Relaxed structures: Cmcm AgCuS(100) on Cmcm La3TaO7(110)

1 cell of AgCuS(100) on 1 of La3TaO7(110), with [010] along [1-10]; the film is strained by +0.3% and −4.5% in the plane and +1.2% along its normal. The learned potential PET-MAD placed the film on the substrate, for up to three pairs of terminations. DFT then relaxed up to 6 Å on each side of the interface, with the rest of the substrate held and the rest of the film rigid, and the same atoms of each slab alone.

The interface (24 Ag, 24 Cu, 18 La, 42 O, 24 S and 6 Ta atoms), relaxed in r2SCAN+rVV10:
138
Lattice="6.7355 0 0 0 7.7489 0 0 0 56" pbc="T T F"
La 0.929 7.46 6.918
O 6.369 5.897 7.206
O 6.348 1.553 7.408
La 4.2 2.221 7.451
O 3.185 0.122 7.718
O 2.893 4.067 7.787
O 1.021 7.399 9.338
La 5.823 5.717 9.391
O 2.501 1.979 9.459
O 4.817 3.411 9.511
Ta 2.958 0.047 9.719
Ta 2.781 3.961 9.681
La 6.725 1.91 9.799
O 0.909 4.203 9.916
O 4.858 0.313 9.988
O 3.28 5.848 10.011
O 2.607 0.252 11.637
O 2.892 3.675 11.69
O 6.103 5.85 11.789
O 6.365 1.937 12.136
La 1.692 5.812 12.331
La 5.055 0 12.787
La 5.055 3.875 12.787
La 1.682 1.937 13.243
O 3.745 5.812 13.438
O 3.96 1.937 13.757
O 0.796 4.141 13.972
O 0.796 7.482 13.972
O 0.15 1.937 15.503
O 5.224 4.141 15.527
O 5.224 7.482 15.527
La 3.366 5.812 15.742
Ta 0.423 0 15.908
Ta 0.423 3.875 15.908
La 4.216 1.937 16.075
O 2.358 0.267 16.289
O 2.358 3.608 16.289
O 0.696 5.812 16.313
O 0.05 0.267 17.845
O 0.05 3.608 17.845
O 3.622 5.812 18.06
O 3.837 1.937 18.379
La 5.9 5.812 18.574
La 2.527 0 19.03
La 2.527 3.875 19.03
La 5.89 1.937 19.486
O 1.19 5.749 19.698
O 1.44 2.012 20.094
O 4.855 7.506 20.076
O 5.037 4.209 20.282
O 2.638 7.452 21.513
O 4.348 1.989 21.716
O 2.726 4.149 21.933
La 0.85 5.839 21.979
Ta 4.614 7.734 22.021
Ta 4.615 3.859 22.144
O 6.509 0.342 22.165
La 1.718 1.782 22.451
O 6.594 3.584 22.591
O 4.946 5.876 22.581
O 3.771 0.331 23.748
O 4.441 3.819 24.189
O 1.306 5.615 24.298
La 3.439 5.986 24.701
O 1.185 1.956 24.888
La 6.734 3.849 24.967
Ag 3.753 1.923 25.495
Cu 1.282 1.37 26.654
S 2.599 4.067 26.914
S 4.775 7.657 26.857
Ag 5.619 2.036 27.709
Ag 2.305 6.281 27.944
Cu 0.78 3.929 28.09
Ag 6.328 6.533 28.607
S 1.611 0.721 28.74
Cu 3.935 0.363 28.951
Cu 3.295 4.006 29.021
S 5.58 4.126 29.013
Cu 0.722 0.428 30.802
Ag 3.789 6.114 30.836
S 5.14 0.399 30.887
Ag 3.331 2.103 30.943
Cu 6.694 4.185 30.903
S 2.2 4.269 30.941
S 1.761 0.294 32.862
Cu 4.046 0.294 32.862
Ag 0.302 2.232 32.861
Cu 3.292 4.169 32.862
S 5.577 4.168 32.862
Ag 0.303 6.104 32.864
Cu 0.678 0.294 34.853
S 5.129 0.294 34.853
Ag 3.67 2.232 34.852
S 2.209 4.168 34.853
Cu 6.659 4.169 34.853
Ag 3.67 6.104 34.855
S 1.761 0.294 36.844
Cu 4.046 0.294 36.844
Ag 0.302 2.232 36.844
Cu 3.292 4.169 36.844
S 5.577 4.168 36.844
Ag 0.303 6.104 36.846
Cu 0.678 0.294 38.836
S 5.129 0.294 38.835
Ag 3.67 2.232 38.835
S 2.209 4.168 38.835
Cu 6.659 4.169 38.835
Ag 3.67 6.104 38.837
S 1.761 0.294 40.826
Cu 4.046 0.294 40.827
Ag 0.302 2.232 40.826
Cu 3.292 4.169 40.827
S 5.577 4.168 40.826
Ag 0.303 6.104 40.828
Cu 0.678 0.294 42.818
S 5.129 0.294 42.817
Ag 3.67 2.232 42.817
S 2.209 4.168 42.817
Cu 6.659 4.169 42.818
Ag 3.67 6.104 42.819
S 1.792 0.499 44.745
S 5.547 4.376 44.748
Cu 4.131 0.295 44.81
Cu 3.209 4.176 44.81
Ag 0.085 2.273 45.054
Ag 0.529 6.14 45.076
Ag 4.239 2.354 46.504
Ag 3.114 6.226 46.524
S 5.189 0.073 46.807
S 2.152 3.947 46.807
Cu 1.264 0.474 46.912
Cu 6.064 4.359 46.917
Cu 3.558 0.419 48.188
Cu 3.781 4.269 48.198
Ag 0.235 2.368 48.574
Ag 0.382 6.234 48.579
S 1.637 0.477 49.133
S 5.704 4.35 49.14

The strained slab of Cmcm AgCuS(100) alone (24 Ag, 24 Cu and 24 S atoms), relaxed in r2SCAN+rVV10:
72
Lattice="6.7355 0 0 0 7.7489 0 0 0 35.84" pbc="T T F"
S 4.728 0.148 6.669
S 2.449 3.907 6.668
Ag 2.814 6.318 7.231
Ag 4.724 2.534 7.287
Cu 0.596 4.187 7.741
Ag 6.634 6.779 7.843
Cu 2.118 2.116 7.933
Cu 4.367 0.303 8.855
Cu 3.172 4.206 8.883
S 5.569 4.515 8.938
S 1.79 0.259 8.997
Ag 6.53 2.067 9.309
Ag 3.693 2.237 10.815
Ag 3.486 6.196 10.822
Cu 0.724 0.192 10.947
S 2.178 4.164 10.933
Cu 6.612 4.253 10.912
S 5.148 0.246 10.964
S 1.747 0.305 12.915
Cu 4.031 0.306 12.915
Ag 0.288 2.243 12.914
Cu 3.277 4.18 12.915
S 5.562 4.179 12.915
Ag 0.288 6.116 12.917
Cu 0.663 0.306 14.906
S 5.114 0.305 14.906
Ag 3.655 2.243 14.906
S 2.195 4.179 14.906
Cu 6.644 4.18 14.906
Ag 3.656 6.116 14.908
S 1.747 0.305 16.897
Cu 4.031 0.306 16.897
Ag 0.288 2.243 16.896
Cu 3.277 4.18 16.897
S 5.562 4.179 16.897
Ag 0.288 6.116 16.899
Cu 0.663 0.306 18.888
S 5.114 0.305 18.888
Ag 3.655 2.243 18.888
S 2.195 4.179 18.888
Cu 6.644 4.18 18.888
Ag 3.656 6.116 18.89
S 1.747 0.305 20.879
Cu 4.031 0.306 20.88
Ag 0.288 2.243 20.879
Cu 3.277 4.18 20.879
S 5.562 4.179 20.879
Ag 0.288 6.116 20.881
Cu 0.663 0.306 22.87
S 5.114 0.305 22.87
Ag 3.655 2.243 22.87
S 2.195 4.179 22.87
Cu 6.644 4.18 22.87
Ag 3.656 6.116 22.872
S 1.777 0.51 24.798
S 5.532 4.387 24.8
Cu 4.117 0.306 24.863
Cu 3.194 4.187 24.863
Ag 0.07 2.285 25.107
Ag 0.514 6.151 25.129
Ag 4.224 2.366 26.557
Ag 3.099 6.238 26.577
S 5.174 0.085 26.86
S 2.137 3.958 26.86
Cu 1.25 0.485 26.965
Cu 6.049 4.37 26.97
Cu 3.543 0.43 28.241
Cu 3.766 4.28 28.251
Ag 0.22 2.38 28.627
Ag 0.367 6.245 28.632
S 1.622 0.489 29.186
S 5.689 4.361 29.193

The interface (24 Ag, 24 Cu, 18 La, 42 O, 24 S and 6 Ta atoms), relaxed in r2SCAN+rVV10:
138
Lattice="6.7355 0 0 0 7.7489 0 0 0 57.6" pbc="T T F"
O 2.303 1.428 6.877
La 1.176 0.002 7.885
La 4.007 2.03 8.137
O 6.221 1.352 8.518
O 3.35 7.594 8.92
O 3.652 4.165 9.028
O 2.603 1.977 10.351
O 1.033 7.422 10.382
O 1.021 4.251 10.546
La 5.808 5.769 10.571
Ta 2.973 0.011 10.826
La 6.647 1.972 10.836
Ta 2.922 3.9 10.776
O 4.886 0.261 11.223
O 3.245 5.852 11.222
O 4.926 3.628 11.285
O 2.577 0.291 12.728
O 2.667 3.633 12.751
O 6.131 5.842 12.777
O 6.365 1.937 13.191
La 1.692 5.812 13.386
La 5.055 0 13.842
La 5.055 3.875 13.842
La 1.682 1.937 14.298
O 3.745 5.812 14.493
O 3.96 1.937 14.812
O 0.796 4.141 15.027
O 0.796 7.482 15.027
O 0.15 1.937 16.559
O 5.224 4.141 16.583
O 5.224 7.482 16.583
La 3.366 5.812 16.797
Ta 0.423 0 16.964
Ta 0.423 3.875 16.964
La 4.216 1.937 17.13
O 2.358 0.267 17.345
O 2.358 3.608 17.345
O 0.696 5.812 17.369
O 0.05 0.267 18.9
O 0.05 3.608 18.9
O 3.622 5.812 19.115
O 3.837 1.937 19.434
La 5.9 5.812 19.629
La 2.527 0 20.085
La 2.527 3.875 20.085
La 5.89 1.937 20.541
O 1.189 5.755 20.767
O 1.447 1.978 21.161
O 4.905 7.513 21.173
O 5.076 4.195 21.299
O 2.64 7.482 22.562
O 4.344 1.977 22.744
O 2.706 4.108 22.795
La 0.877 5.807 23.072
Ta 4.639 7.743 23.129
Ta 4.606 3.867 23.171
O 6.535 0.357 23.369
La 1.776 1.817 23.379
O 4.97 5.862 23.593
O 6.549 3.517 23.674
O 3.756 0.297 24.831
O 4.289 3.83 25.133
O 1.304 5.353 25.355
La 3.474 5.982 25.833
La 6.456 3.915 26.105
O 5.315 5.481 27.259
S 6.576 1.635 28.287
Ag 6.656 6.922 28.427
S 2.105 5.537 28.454
Cu 4.297 5.183 28.921
Cu 4.668 1.471 29.267
Ag 1.156 3.467 29.419
Cu 0.411 1.135 30.451
S 2.957 1.01 30.567
S 5.79 4.761 30.579
Cu 2.3 5.755 30.586
Ag 4.902 7.094 30.748
Ag 3.655 3.392 30.831
Ag 1.22 3.294 32.443
Ag 0.538 6.837 32.389
Cu 4.04 1.277 32.563
S 6.381 1.396 32.593
Cu 4.967 5.083 32.606
S 2.607 5.353 32.71
Cu 0.71 1.228 34.593
S 2.995 1.228 34.592
Ag 4.457 3.164 34.595
Cu 1.464 5.103 34.593
S 5.915 5.103 34.593
Ag 4.456 7.04 34.592
Cu 4.078 1.228 36.584
S 6.363 1.228 36.583
Ag 1.089 3.164 36.586
S 2.548 5.103 36.584
Cu 4.832 5.103 36.584
Ag 1.089 7.04 36.583
Cu 0.71 1.228 38.575
S 2.995 1.228 38.574
Ag 4.457 3.164 38.577
Cu 1.464 5.103 38.575
S 5.915 5.103 38.575
Ag 4.456 7.04 38.574
Cu 4.078 1.228 40.566
S 6.363 1.228 40.565
Ag 1.089 3.164 40.568
S 2.548 5.103 40.566
Cu 4.832 5.103 40.566
Ag 1.089 7.04 40.565
Cu 0.71 1.228 42.557
S 2.995 1.228 42.556
Ag 4.457 3.164 42.559
Cu 1.464 5.103 42.557
S 5.915 5.103 42.557
Ag 4.456 7.04 42.556
Cu 4.078 1.228 44.548
S 6.363 1.228 44.548
Ag 1.089 3.164 44.55
S 2.548 5.103 44.548
Cu 4.832 5.103 44.548
Ag 1.089 7.04 44.547
Cu 0.627 1.236 46.54
S 2.965 1.436 46.478
Cu 1.55 5.104 46.541
S 5.946 5.307 46.476
Ag 4.683 3.2 46.806
Ag 4.239 7.082 46.785
Ag 1.657 7.163 48.234
Ag 0.532 3.286 48.254
S 6.306 1.007 48.538
S 2.607 4.882 48.537
Cu 3.482 1.418 48.648
Cu 5.418 5.283 48.643
Cu 1.199 1.328 49.928
Cu 0.976 5.228 49.918
Ag 4.536 3.294 50.31
Ag 4.389 7.177 50.304
S 3.122 1.409 50.87
S 5.791 5.286 50.864

The interface (24 Ag, 24 Cu, 18 La, 42 O, 24 S and 6 Ta atoms), relaxed in r2SCAN+rVV10:
138
Lattice="6.7355 0 0 0 7.7489 0 0 0 60.48" pbc="T T F"
O 2.215 6.614 7.787
La 3.994 5.746 8.715
La 1.134 7.738 9.2
O 6.074 6.452 9.426
O 3.242 7.333 10.244
O 3.622 4.261 10.341
O 2.471 1.951 11.741
O 0.943 7.537 11.713
La 5.865 5.791 11.831
O 0.991 4.189 11.887
Ta 2.94 0.029 12.138
Ta 2.91 3.84 12.097
La 6.596 2.006 12.272
O 4.851 0.316 12.474
O 4.888 3.607 12.614
O 3.149 5.845 12.565
O 2.59 0.274 14.057
O 2.652 3.614 14.072
O 6.13 5.863 14.139
O 6.365 1.937 14.516
La 1.692 5.812 14.711
La 5.055 0 15.167
La 5.055 3.875 15.167
La 1.682 1.937 15.623
O 3.745 5.812 15.818
O 3.96 1.937 16.137
O 0.796 4.141 16.353
O 0.796 7.482 16.353
O 0.15 1.937 17.884
O 5.224 4.141 17.908
O 5.224 7.482 17.908
La 3.366 5.812 18.122
Ta 0.423 0 18.289
Ta 0.423 3.875 18.289
La 4.216 1.937 18.455
O 2.358 0.267 18.67
O 2.358 3.608 18.67
O 0.696 5.812 18.694
O 0.05 0.267 20.225
O 0.05 3.608 20.225
O 3.622 5.812 20.44
O 3.837 1.937 20.759
La 5.9 5.812 20.954
La 2.527 0 21.41
La 2.527 3.875 21.41
La 5.89 1.937 21.867
O 1.153 5.769 22.188
O 1.453 2.002 22.417
O 4.924 7.492 22.495
O 4.982 4.14 22.56
O 2.685 7.487 23.874
O 4.429 1.967 24.055
O 2.752 4.167 24.206
La 1.021 5.88 24.384
Ta 4.66 3.886 24.482
Ta 4.666 7.687 24.454
O 6.567 0.324 24.705
La 1.748 1.89 24.72
O 5.096 5.822 24.849
O 6.654 3.664 24.918
O 3.785 0.326 26.15
O 4.432 3.451 26.438
O 1.558 2.535 27.096
La 6.526 3.788 27.394
La 3.56 1.746 27.841
O 5.586 2.344 28.83
S 0.174 5.433 30.093
Ag 0.698 0.017 30.644
Cu 5.723 2.179 30.616
Ag 1.562 3.482 30.616
S 2.797 1.377 30.707
Cu 5.04 5.266 31.161
Ag 4.856 7.647 32.245
Cu 0.712 5.53 32.332
S 3.273 5.695 32.389
Ag 3.928 3.268 32.535
Cu 1.714 1.586 32.645
S 6.207 1.934 32.682
S 6.584 5.382 34.423
Cu 4.202 5.471 34.414
Ag 1.233 7.359 34.447
Cu 5.04 1.562 34.518
Ag 1.593 3.642 34.46
S 2.81 1.474 34.592
Cu 1.698 1.594 36.474
S 6.149 1.593 36.474
Ag 4.69 3.531 36.473
Cu 0.944 5.468 36.474
S 3.229 5.468 36.474
Ag 4.69 7.404 36.476
S 2.781 1.593 38.465
Cu 5.066 1.594 38.465
Ag 1.322 3.531 38.465
Cu 4.311 5.468 38.465
S 6.597 5.468 38.465
Ag 1.323 7.404 38.467
Cu 1.698 1.594 40.456
S 6.149 1.593 40.456
Ag 4.69 3.531 40.456
Cu 0.944 5.468 40.456
S 3.229 5.468 40.456
Ag 4.69 7.404 40.458
S 2.781 1.593 42.447
Cu 5.066 1.594 42.447
Ag 1.322 3.531 42.447
Cu 4.311 5.468 42.447
S 6.597 5.468 42.447
Ag 1.323 7.404 42.449
Cu 1.698 1.594 44.439
S 6.149 1.593 44.438
Ag 4.69 3.531 44.438
Cu 0.944 5.468 44.438
S 3.229 5.468 44.438
Ag 4.69 7.404 44.44
S 2.781 1.593 46.429
Cu 5.066 1.594 46.43
Ag 1.322 3.531 46.429
Cu 4.311 5.468 46.429
S 6.597 5.468 46.429
Ag 1.323 7.404 46.431
Cu 1.784 1.594 48.422
S 6.18 1.798 48.357
Cu 0.861 5.475 48.422
S 3.199 5.675 48.359
Ag 4.473 3.573 48.666
Ag 4.917 7.439 48.688
Ag 1.891 3.654 50.116
Ag 0.766 7.526 50.136
S 2.841 1.373 50.419
S 6.54 5.247 50.419
Cu 5.652 1.774 50.524
Cu 3.716 5.658 50.529
Cu 1.21 1.719 51.8
Cu 1.433 5.568 51.81
Ag 4.622 3.668 52.186
Ag 4.77 7.533 52.191
S 6.025 1.777 52.745
S 3.356 5.649 52.752
